Relaxed structures from a DFT study of these cases:
- an O vacancy with 2 N in place of 2 O beside it near the interface of amorphous Al2O3 on amorphous InGa3Zn2O8
- an O vacancy near the interface of amorphous Al2O3 on amorphous InGa3Zn2O8

They can include metastable forms and reference structures, such as a clean host or a free molecule. Learned potentials proposed many of the starting structures, and made any amorphous part.

A periodic cell (Al52Ga30In10N2O155Zn20, charge +3, net moment 1 μB), relaxed in HSE06:
269
Lattice="11 0 0 0 11 0 0 0 25.3497" pbc="T T T"
Ga 8.366 3.89 0.189
O 7.833 9.383 0.222
O 0.282 9.92 0.275
In 2.534 3.885 0.376
Zn 7.282 0.276 0.578
Zn 3.628 0.663 0.639
O 5.618 7.176 0.688
Ga 5.542 5.218 0.922
Ga 9.564 9.123 0.91
Ga 3.455 7.315 0.957
O 3.688 5.449 1.106
O 8.938 5.46 1.111
O 5.8 3.166 1.175
In 10.958 6.199 1.179
O 1.522 7.711 1.172
O 2.983 2.282 1.638
O 8.97 2.836 1.6
Zn 10.904 2.903 1.6
O 0.358 1.026 1.717
O 3.293 10.127 1.745
Zn 1.454 9.659 1.865
O 6.218 0.324 2.221
O 8.955 10.501 2.204
O 0.722 4.491 2.286
O 9.835 7.794 2.284
Ga 5.984 2.083 2.6
Zn 8.289 6.413 2.695
O 3.941 7.795 2.74
O 5.969 5.454 2.769
Ga 10.29 0.4 3.063
O 7.218 7.965 3.13
Zn 8.584 3.679 3.221
Ga 5.601 7.212 3.318
Ga 2.76 1.978 3.404
Ga 3.861 9.878 3.447
O 0.344 9.829 3.546
In 7.265 9.969 3.453
O 4.58 2.539 3.826
Zn 4.677 4.582 3.865
O 0.827 6.716 3.918
Ga 10.626 8.102 3.928
O 7.201 2.436 3.955
Ga 1.159 4.799 4.028
O 2.871 0.342 4.158
Zn 2.704 7.096 4.161
O 9.921 1.723 4.32
O 8.635 5.228 4.267
O 1.663 2.898 4.525
O 5.394 9.738 4.465
O 2.993 5.183 4.6
O 2.903 8.847 4.951
Zn 1.557 10.278 5.033
O 8.401 10.626 5.123
Ga 8.21 1.479 5.187
O 5.16 7.085 5.154
Ga 5.353 2.45 5.527
O 5.781 4.236 5.635
O 9.974 8.072 5.632
Zn 10.611 2.838 5.824
O 0.387 4.635 5.755
Ga 4.533 8.697 5.878
In 7.709 4.936 6.105
O 6.528 1.213 6.205
In 2.307 3.81 6.416
O 8.653 2.811 6.499
Zn 4.674 5.795 6.511
Zn 10.634 6.308 6.451
O 3.888 2.315 6.679
O 0.584 10.331 6.661
In 8.948 9.502 6.782
O 4.296 10.291 7.027
Ga 6.063 10.771 7.239
O 6.95 9.181 7.348
O 9.066 5.723 7.39
O 1.168 7.044 7.428
Zn 1.686 0.64 7.477
O 0.823 2.407 7.452
O 4.161 7.759 7.628
O 3.373 4.991 7.69
O 6.251 5.809 7.739
Ga 0.722 8.748 7.666
Ga 4.285 1.893 8.405
In 7.953 2.166 8.408
O 10.027 8.777 8.443
O 8.82 0.289 8.508
Ga 3.704 9.324 8.535
Zn 2.571 6.459 8.647
O 5.921 0.993 8.711
In 6.135 7.651 8.781
O 1.938 9.464 8.842
O 2.801 1.041 9.004
Ga 5.613 4.73 9.144
Zn 8.87 5.056 9.133
Ga 0.419 2.621 9.255
O 7.24 3.869 9.319
O 9.678 3.145 9.535
O 4.531 3.265 9.598
O 5.126 9.284 9.672
O 1.565 3.932 9.903
Ga 9.458 7.917 9.94
O 7.735 7.383 10.038
O 4.952 6.156 10.105
Ga 9.474 0.057 10.204
Zn 1.75 10.869 10.226
O 0.159 1.005 10.344
Zn 5.563 10.948 10.336
O 9.934 6.184 10.464
O 1.993 6.869 10.582
Ga 3.13 3.409 10.752
O 9.815 9.456 11.081
O 8.085 1.022 11.189
In 0.673 5.388 11.239
O 2.825 9.815 11.345
In 9.173 2.82 11.595
Zn 7.907 6.305 11.77
O 2.635 2.02 11.882
Ga 4.57 6.26 11.917
Ga 2.212 8.208 11.869
O 5.241 0.719 11.979
O 0.033 3.506 12.148
O 3.688 4.573 12.112
O 8.046 4.372 12.326
Zn 3.464 0.204 12.529
O 6.182 6.929 12.49
Ga 6.907 0.886 12.688
Ga 0.88 1.616 12.685
O 3.55 7.466 12.924
Ga 9.966 9.05 12.93
O 8.582 7.844 13.018
O 0.675 8.251 13.015
O 10.043 1.316 13.114
O 0.563 5.626 13.336
O 1.715 0.1 13.475
Zn 3.21 3.37 13.517
Ga 6.874 8.29 13.562
O 6.901 10.261 13.726
N 6.855 2.344 14.039
Al 0.161 4.056 13.986
Al 7.881 4.053 14.039
O 1.383 2.752 14.075
Al 0.697 7.035 14.338
O 9.889 9.975 14.516
O 9.528 3.772 14.655
O 7.531 5.612 14.813
Al 3.772 7.552 14.767
Ga 9.802 0.81 14.883
N 6 1.812 14.973
O 4.297 5.809 15.007
O 3.442 9.387 14.987
O 5.897 7.771 15.07
Al 2.043 10.533 15.101
O 2.149 6.856 15.232
Al 6.671 0.049 15.328
O 10.367 7.269 15.437
O 3.37 3.482 15.467
Al 5.919 5.945 15.647
O 0.887 4.339 15.796
Al 2.694 5.217 15.805
Al 1.585 2.554 15.895
Al 8.732 6.591 15.877
O 8.273 0.459 15.965
O 2.45 1.007 15.983
O 10.751 1.904 16.099
O 8.357 8.363 16.086
Al 10.1 8.984 16.077
O 0.808 9.703 16.072
Al 4.926 2.887 16.166
O 5.843 9.958 16.389
Al 9.909 3.573 16.48
O 5.929 4.295 16.488
Al 4.184 9.456 16.628
Al 6.704 8.38 16.742
O 9.105 5.192 16.921
O 4.187 7.744 16.948
O 8.21 2.91 17.029
O 6.915 6.519 17.111
Al 7.447 4.474 17.391
Al 8.123 1.261 17.574
O 4.518 2.001 17.586
O 2.728 5.367 17.553
O 3.069 10.266 17.599
O 1.762 2.652 17.759
Al 1.345 9.69 17.788
Al 2.887 1.085 17.889
Al 3.036 7.044 18.113
O 10.346 9.169 18.071
O 10.513 3.531 18.216
O 1.573 8.017 18.221
O 6.687 0.633 18.33
Al 1.377 4.413 18.361
O 9.549 0.868 18.507
Al 0.115 1.849 18.503
O 6.97 8.633 18.463
O 1.094 0.282 18.552
O 0.283 5.793 18.558
Al 7.408 6.931 18.939
Al 10.933 7.492 18.945
Al 9.63 5.14 18.958
O 9.16 6.947 19.018
O 7.655 4.888 19.078
Al 5.315 1.607 19.183
Al 9.622 10.29 19.339
Al 6.513 10.098 19.485
O 3.594 1.009 19.61
O 4.832 9.421 19.616
O 3.627 6.836 19.737
O 6.13 2.976 20.089
O 2.043 4.312 20.061
O 6.113 6.52 20.079
O 0.649 1.952 20.216
O 8.142 10.154 20.222
Al 1.127 0.21 20.469
Al 6.278 4.769 20.52
O 5.876 0.53 20.62
Al 5.031 7.904 20.604
O 2.247 9.81 20.559
Al 3.915 10.542 20.642
O 9.925 4.774 20.663
O 0.334 7.543 20.663
Al 3.097 5.562 20.818
O 10.61 10.345 20.75
Al 1.451 3.09 21.228
O 4.514 4.641 21.37
Al 6.72 1.893 21.461
Al 0.191 5.875 21.542
Al 1.861 8.21 21.523
O 6.39 8.738 21.49
O 1.946 6.307 21.914
O 3.721 8.243 21.856
Al 7.778 9.641 21.884
O 8.39 2.391 21.954
O 7.318 4.919 22.016
Al 9.008 4.265 22.131
O 2.814 2.486 22.224
O 1.133 0.454 22.256
O 0.545 4.034 22.369
O 4.042 10.986 22.447
Al 4.259 3.42 22.635
Al 10.765 10.217 22.578
O 9.242 9.086 22.702
O 5.744 2.481 22.82
O 9.912 6.061 22.763
O 7.256 0.133 22.854
Al 2.605 0.864 23.022
O 0.951 8.874 23.025
Al 6.679 5.784 23.431
O 5.119 6.432 23.386
Al 8.58 1.413 23.452
Al 9.352 7.501 23.528
Al 4.295 7.931 23.464
Al 5.512 10.817 23.454
O 10.074 0.509 23.85
O 9.356 3.78 23.92
Al 0.118 3.994 24.04
O 7.68 7.137 24.005
O 5.484 9.157 24.089
O 4.129 3.471 24.397
O 2.976 8.035 24.626
O 2.191 0.565 24.672
Al 5.795 2.615 24.733
O 7.61 1.956 24.845
O 6.695 4.587 24.803
Al 1.142 8.412 24.766
O 5.274 0.833 24.898
O 0.6 2.615 25.039
O 0.994 5.174 24.984
O 10.353 7.738 24.972
Al 6.65 8.19 25.026
Al 0.475 0.769 25.194

A periodic cell (Al52Ga30In10N2O155Zn20, charge +3, net moment 1 μB), relaxed in HSE06:
269
Lattice="11 0 0 0 11 0 0 0 25.3497" pbc="T T T"
Ga 8.378 3.895 0.199
O 7.873 9.379 0.209
O 0.294 9.915 0.278
In 2.547 3.884 0.379
Zn 7.457 0.299 0.645
Zn 3.63 0.677 0.649
O 5.634 7.184 0.676
Ga 5.557 5.226 0.912
Ga 9.59 9.101 0.908
Ga 3.455 7.313 0.952
O 3.703 5.45 1.107
O 8.954 5.461 1.114
O 5.819 3.178 1.181
In 10.977 6.192 1.197
O 1.53 7.71 1.167
O 8.979 2.835 1.609
Zn 10.921 2.903 1.626
O 0.371 1.022 1.722
O 2.992 2.297 1.656
O 3.284 10.148 1.755
Zn 1.456 9.655 1.878
O 6.26 0.336 2.189
O 8.967 10.524 2.173
O 0.735 4.492 2.32
O 9.859 7.789 2.292
Ga 6.002 2.079 2.594
Zn 8.3 6.417 2.699
O 3.939 7.803 2.717
O 5.986 5.478 2.757
Ga 10.309 0.39 3.068
O 7.236 7.987 3.09
Zn 8.59 3.68 3.232
Ga 5.611 7.251 3.269
Ga 2.77 1.995 3.424
In 7.272 9.987 3.45
Ga 3.845 9.918 3.457
O 0.342 9.818 3.562
O 4.604 2.531 3.828
Zn 4.704 4.574 3.834
O 0.877 6.721 3.913
Ga 10.644 8.079 3.945
O 7.214 2.42 3.965
Ga 1.202 4.819 4.058
O 2.826 0.359 4.172
Zn 2.744 7.123 4.168
O 9.966 1.728 4.312
O 8.659 5.236 4.264
O 5.401 9.788 4.418
O 1.7 2.938 4.552
O 3.054 5.207 4.651
O 2.917 8.882 4.942
O 5.171 7.174 5.107
Zn 1.54 10.272 5.072
O 8.431 10.633 5.102
Ga 8.263 1.49 5.196
Ga 5.421 2.466 5.518
O 5.82 4.263 5.593
O 9.966 8.021 5.631
Zn 10.662 2.869 5.808
O 0.462 4.659 5.808
Ga 4.556 8.768 5.877
In 7.724 4.983 6.109
O 6.604 1.264 6.266
Zn 4.697 5.851 6.38
O 8.723 2.839 6.471
In 2.374 3.839 6.462
Zn 10.649 6.294 6.526
O 3.952 2.38 6.677
O 0.531 10.263 6.69
In 8.983 9.494 6.76
O 4.4 10.348 6.956
O 6.984 9.168 7.324
Ga 6.158 10.786 7.287
O 9.074 5.703 7.424
O 0.86 2.416 7.478
O 1.196 7.004 7.479
Zn 1.546 0.606 7.554
O 4.093 7.887 7.637
O 3.548 5.02 7.728
O 6.217 5.92 7.651
Ga 0.719 8.698 7.752
In 7.892 2.221 8.349
O 8.714 0.292 8.441
Ga 4.303 1.844 8.378
O 9.992 8.746 8.461
Ga 3.663 9.554 8.517
O 5.949 1.013 8.738
Zn 2.714 6.586 8.663
In 6.054 7.702 8.745
O 2.991 0.68 8.848
Ga 5.319 4.754 8.907
O 1.893 9.412 8.935
O 7.006 3.911 9.111
Ga 0.262 2.679 9.226
Zn 8.553 5.193 9.163
O 9.527 3.188 9.546
O 4.384 3.21 9.589
O 5.119 9.368 9.64
O 1.476 3.932 9.873
O 7.682 7.232 9.944
Ga 9.381 7.896 9.946
O 4.793 6.187 9.998
Ga 9.402 0.035 10.12
O 0.062 0.973 10.129
Zn 1.751 10.962 10.284
Zn 5.551 0.005 10.368
O 9.847 6.191 10.545
O 1.973 6.857 10.594
Ga 3.003 3.327 10.76
O 9.692 9.449 11.066
O 8.063 0.996 11.216
In 0.621 5.401 11.206
O 2.793 9.821 11.381
O 2.413 1.772 11.565
In 9.178 2.778 11.614
Ga 4.513 6.275 11.816
Zn 7.894 6.256 11.786
Ga 2.171 8.212 11.845
O 5.202 0.768 12.016
O 3.659 4.526 12.058
O 0.019 3.515 12.154
O 8.012 4.32 12.326
O 6.134 6.916 12.42
Zn 3.453 0.19 12.559
Ga 6.883 0.881 12.707
Ga 0.93 1.624 12.739
O 3.513 7.433 12.901
Ga 9.913 9.033 12.908
O 8.532 7.818 13.014
O 0.633 8.258 12.998
O 10.101 1.308 13.118
O 0.614 5.63 13.326
O 1.748 0.121 13.548
Ga 6.818 8.264 13.532
Zn 3.317 3.732 13.68
O 6.867 10.239 13.727
O 1.529 2.832 14.021
Al 7.885 4.029 14.045
Al 0.191 4.063 13.964
N 6.859 2.323 14.075
Al 0.696 7.046 14.322
O 9.867 9.953 14.5
O 9.55 3.79 14.641
Al 3.766 7.536 14.726
O 7.51 5.592 14.805
Ga 9.822 0.783 14.879
N 6.01 1.79 15.013
O 4.261 5.769 14.984
O 5.857 7.735 15.047
O 3.448 9.356 15.005
O 2.14 6.877 15.249
Al 2.07 10.526 15.155
Al 6.679 0.018 15.341
O 10.359 7.26 15.418
O 3.377 3.501 15.574
Al 5.896 5.923 15.65
O 0.902 4.342 15.789
Al 1.624 2.565 15.889
Al 2.646 5.249 15.874
Al 8.726 6.575 15.856
O 8.289 0.437 15.966
O 2.474 1.016 16.009
O 10.786 1.917 16.041
O 8.345 8.342 16.084
Al 10.086 8.972 16.065
O 0.788 9.71 16.078
Al 4.94 2.86 16.211
O 5.847 9.923 16.397
Al 9.921 3.569 16.466
O 5.926 4.284 16.5
Al 4.191 9.414 16.649
Al 6.7 8.352 16.758
O 9.106 5.186 16.909
O 8.219 2.898 17.011
O 4.215 7.707 16.989
O 6.907 6.502 17.108
Al 7.457 4.464 17.384
Al 8.127 1.249 17.574
O 4.522 1.977 17.622
O 2.718 5.377 17.605
O 3.053 10.243 17.58
O 1.761 2.652 17.773
Al 1.326 9.677 17.796
Al 2.887 1.069 17.905
O 10.347 9.158 18.081
O 10.51 3.521 18.211
Al 3.043 7.05 18.154
O 1.572 8.008 18.234
O 6.698 0.613 18.34
Al 1.375 4.402 18.4
O 9.568 0.867 18.492
Al 0.127 1.85 18.518
O 6.98 8.609 18.478
O 1.103 0.278 18.559
O 0.279 5.78 18.566
Al 7.411 6.909 18.949
Al 9.629 5.125 18.969
O 9.161 6.93 19.034
Al 10.931 7.479 18.96
O 7.664 4.868 19.075
Al 5.325 1.574 19.203
Al 9.637 10.295 19.34
Al 6.52 10.055 19.524
O 3.588 0.981 19.628
O 4.82 9.402 19.6
O 3.626 6.83 19.773
O 6.141 2.95 20.104
O 2.042 4.309 20.093
O 6.112 6.494 20.083
O 0.658 1.949 20.227
O 8.163 10.177 20.226
Al 1.146 0.204 20.475
Al 6.282 4.744 20.529
O 5.874 0.503 20.631
Al 5.035 7.888 20.599
O 2.248 9.791 20.565
O 9.938 4.755 20.672
O 0.345 7.523 20.674
Al 3.92 10.513 20.658
O 10.626 10.343 20.752
Al 3.106 5.551 20.85
Al 1.459 3.075 21.254
O 4.524 4.622 21.379
O 6.421 8.756 21.417
Al 6.734 1.862 21.475
Al 1.871 8.201 21.533
Al 0.205 5.86 21.557
O 1.959 6.305 21.943
O 3.741 8.258 21.861
Al 7.797 9.652 21.884
O 8.404 2.387 21.956
O 7.328 4.912 22.017
Al 9.014 4.253 22.136
O 2.828 2.477 22.242
O 1.148 0.453 22.26
O 0.557 4.029 22.388
O 4.051 10.974 22.458
Al 4.275 3.406 22.646
Al 10.779 10.217 22.581
O 9.254 9.086 22.703
O 7.264 0.144 22.847
O 5.76 2.47 22.83
O 9.919 6.051 22.771
Al 2.62 0.854 23.035
O 0.961 8.872 23.029
Al 6.692 5.784 23.428
O 5.134 6.439 23.365
Al 8.598 1.422 23.459
Al 9.366 7.498 23.528
Al 4.314 7.939 23.468
Al 5.521 10.836 23.478
O 10.085 0.509 23.856
O 9.363 3.765 23.926
O 7.691 7.141 23.994
Al 0.124 3.991 24.057
O 5.518 9.161 24.07
O 4.148 3.486 24.404
O 2.992 8.042 24.625
O 2.194 0.565 24.681
Al 5.803 2.604 24.747
O 6.713 4.592 24.803
Al 1.153 8.411 24.769
O 5.244 0.856 24.895
O 7.625 1.944 24.857
O 1.004 5.17 24.998
O 10.369 7.729 24.972
Al 6.675 8.201 25.025
O 0.606 2.616 25.057
Al 0.485 0.769 25.206

A periodic cell (Al52Ga30In10N2O155Zn20, charge +2), relaxed in HSE06:
269
Lattice="11 0 0 0 11 0 0 0 25.3497" pbc="T T T"
Ga 8.376 3.9 0.198
O 7.867 9.374 0.218
O 0.285 9.91 0.276
In 2.543 3.884 0.378
Zn 3.621 0.677 0.648
Zn 7.468 0.301 0.659
O 5.644 7.18 0.723
Ga 5.552 5.224 0.918
Ga 9.583 9.096 0.912
Ga 3.433 7.309 0.961
O 3.696 5.45 1.112
O 8.945 5.458 1.136
O 5.804 3.176 1.179
In 10.967 6.188 1.207
O 1.514 7.709 1.174
O 8.981 2.833 1.597
Zn 10.923 2.896 1.622
O 0.361 1.013 1.718
O 2.975 2.296 1.656
O 3.274 10.149 1.756
Zn 1.444 9.662 1.878
O 6.258 0.336 2.194
O 8.961 10.526 2.173
O 0.725 4.486 2.326
O 9.852 7.791 2.301
Ga 6.005 2.083 2.595
Zn 8.293 6.417 2.721
O 3.92 7.804 2.722
O 5.977 5.471 2.767
Ga 10.301 0.391 3.076
O 7.231 7.984 3.113
Zn 8.607 3.686 3.224
Ga 5.599 7.25 3.256
Ga 2.766 1.995 3.427
Ga 3.832 9.908 3.458
In 7.266 9.985 3.46
O 0.338 9.821 3.567
O 4.6 2.53 3.826
Zn 4.7 4.574 3.849
O 7.231 2.436 3.939
O 0.871 6.714 3.912
Ga 10.643 8.078 3.953
Ga 1.196 4.81 4.066
O 2.821 0.357 4.171
Zn 2.74 7.116 4.187
O 9.965 1.739 4.31
O 8.66 5.231 4.277
O 5.389 9.77 4.413
O 1.698 2.933 4.558
O 3.043 5.199 4.655
O 2.901 8.881 4.95
O 5.139 7.164 5.099
Zn 1.534 10.282 5.083
O 8.456 10.634 5.086
Ga 8.25 1.491 5.183
Ga 5.395 2.458 5.524
O 5.817 4.249 5.602
O 9.964 8.022 5.636
Zn 10.649 2.863 5.829
O 0.454 4.652 5.814
Ga 4.542 8.759 5.886
In 7.724 4.964 6.124
O 6.577 1.223 6.185
Zn 4.699 5.847 6.39
O 8.705 2.818 6.48
In 2.362 3.836 6.48
Zn 10.645 6.296 6.537
O 3.939 2.378 6.686
O 0.518 10.262 6.696
In 9.005 9.518 6.771
O 4.4 10.344 6.951
O 6.998 9.168 7.306
Ga 6.161 10.78 7.257
O 9.085 5.671 7.432
O 0.859 2.412 7.488
O 1.213 7.002 7.465
Zn 1.526 0.591 7.598
O 3.548 5.021 7.731
O 6.221 5.921 7.651
O 4.101 7.894 7.654
Ga 0.729 8.691 7.758
O 8.736 0.282 8.431
Ga 4.313 1.843 8.386
In 7.922 2.221 8.387
O 10.002 8.724 8.455
Ga 3.681 9.575 8.537
O 5.981 1.031 8.691
Zn 2.724 6.59 8.672
O 3.012 0.669 8.849
In 6.07 7.705 8.751
Ga 5.336 4.755 8.921
O 1.901 9.425 8.927
O 7.023 3.92 9.112
Ga 0.279 2.681 9.249
Zn 8.569 5.208 9.192
O 4.397 3.211 9.589
O 9.543 3.185 9.564
O 5.168 9.395 9.62
O 1.504 3.933 9.869
O 7.7 7.22 9.942
O 4.806 6.184 10.01
Ga 9.395 7.9 9.957
Ga 9.402 0.048 10.133
O 0.08 0.957 10.097
Zn 5.68 0.017 10.347
Zn 1.778 10.972 10.313
O 9.882 6.2 10.53
O 1.989 6.858 10.589
Ga 3.025 3.325 10.777
O 9.704 9.453 11.063
O 8.043 1.001 11.174
In 0.639 5.398 11.208
O 2.825 9.804 11.372
O 2.413 1.762 11.544
In 9.178 2.768 11.644
Ga 4.53 6.267 11.836
Zn 7.903 6.264 11.828
Ga 2.186 8.206 11.851
O 5.194 0.778 11.953
O 0.041 3.52 12.146
O 3.695 4.504 12.079
O 8.075 4.356 12.332
O 6.14 6.954 12.411
Zn 3.491 0.177 12.561
Ga 6.823 0.98 12.738
Ga 0.95 1.63 12.745
O 3.514 7.418 12.913
Ga 9.918 9.043 12.91
O 8.534 7.832 13.017
O 0.645 8.266 12.994
O 10.119 1.31 13.081
O 0.66 5.64 13.318
O 1.77 0.119 13.524
Ga 6.813 8.321 13.524
Zn 3.413 3.676 13.711
O 6.85 10.25 13.711
N 7.007 2.312 14.049
O 1.556 2.835 14.019
Al 7.907 3.97 14.049
Al 0.229 4.077 13.958
Al 0.724 7.053 14.319
O 9.876 9.982 14.483
O 9.6 3.848 14.639
Al 3.78 7.529 14.746
Ga 9.738 0.831 14.845
O 7.521 5.561 14.804
N 5.943 1.75 14.989
O 4.272 5.757 14.982
O 5.858 7.725 15.036
O 3.437 9.358 14.992
Al 2.054 10.523 15.134
Al 6.653 0.087 15.327
O 2.153 6.87 15.262
O 10.371 7.269 15.393
O 3.374 3.496 15.606
Al 5.911 5.895 15.637
O 0.916 4.342 15.8
Al 8.747 6.56 15.809
Al 1.629 2.564 15.886
Al 2.666 5.233 15.878
O 8.298 0.378 15.995
O 2.446 0.998 16.016
O 10.769 1.923 16.02
Al 10.074 8.988 16.039
O 8.35 8.319 16.059
O 0.791 9.693 16.071
Al 4.976 2.799 16.16
O 5.846 9.931 16.375
Al 9.94 3.585 16.451
O 5.924 4.263 16.497
Al 4.189 9.435 16.623
Al 6.696 8.355 16.709
O 9.113 5.202 16.914
O 8.246 2.908 16.999
O 4.195 7.725 16.97
O 6.884 6.502 17.104
Al 7.457 4.461 17.364
Al 8.13 1.258 17.543
O 4.506 1.981 17.619
O 2.712 5.386 17.613
O 3.066 10.241 17.6
O 1.75 2.644 17.776
Al 1.326 9.68 17.785
Al 2.886 1.072 17.898
Al 3.039 7.062 18.146
O 10.335 9.164 18.079
O 10.517 3.53 18.209
O 1.564 8.016 18.241
O 6.697 0.64 18.329
Al 1.363 4.404 18.387
O 6.973 8.632 18.433
O 9.546 0.872 18.513
Al 0.117 1.849 18.515
O 1.093 0.272 18.561
O 0.272 5.789 18.578
Al 7.398 6.927 18.908
Al 9.615 5.134 18.956
O 9.147 6.94 19.036
Al 10.917 7.491 18.952
O 7.658 4.865 19.062
Al 5.309 1.605 19.193
Al 9.612 10.287 19.34
Al 6.525 10.117 19.423
O 3.586 0.986 19.634
O 4.871 9.409 19.657
O 3.624 6.848 19.771
O 6.123 2.975 20.101
O 2.037 4.306 20.085
O 6.116 6.511 20.063
O 0.65 1.945 20.229
O 8.125 10.111 20.224
Al 1.134 0.199 20.471
Al 6.289 4.766 20.509
O 5.889 0.527 20.618
Al 5.052 7.89 20.639
O 2.253 9.795 20.572
O 9.922 4.76 20.666
O 0.331 7.541 20.671
Al 3.924 10.525 20.66
Al 3.094 5.559 20.831
O 10.604 10.35 20.753
Al 1.451 3.079 21.246
O 4.517 4.647 21.382
Al 6.717 1.892 21.464
Al 0.186 5.872 21.537
Al 1.866 8.199 21.53
O 6.392 8.651 21.595
O 1.939 6.3 21.926
O 3.724 8.237 21.879
Al 7.761 9.613 21.891
O 8.388 2.383 21.966
O 7.319 4.922 22.016
Al 9.009 4.264 22.138
O 2.821 2.481 22.24
O 1.142 0.444 22.26
O 0.54 4.023 22.383
O 4.054 10.974 22.46
Al 4.266 3.423 22.642
Al 10.765 10.21 22.577
O 9.242 9.081 22.705
O 5.752 2.489 22.828
O 9.909 6.061 22.76
O 7.25 0.115 22.861
Al 2.615 0.854 23.029
O 0.95 8.867 23.03
Al 8.567 1.385 23.45
Al 6.684 5.786 23.434
O 5.117 6.425 23.432
Al 9.353 7.498 23.532
Al 4.31 7.935 23.483
Al 5.513 10.816 23.494
O 10.072 0.501 23.853
O 9.356 3.796 23.931
O 7.686 7.13 24.024
Al 0.117 3.99 24.053
O 5.478 9.162 24.139
O 4.137 3.491 24.402
O 2.975 8.03 24.632
O 2.186 0.564 24.677
Al 5.795 2.607 24.742
O 6.71 4.586 24.807
Al 1.141 8.405 24.769
O 5.228 0.864 24.891
O 7.618 1.935 24.853
O 0.996 5.166 25.004
O 10.36 7.721 24.976
Al 6.664 8.193 25.047
O 0.595 2.611 25.051
Al 0.474 0.764 25.198
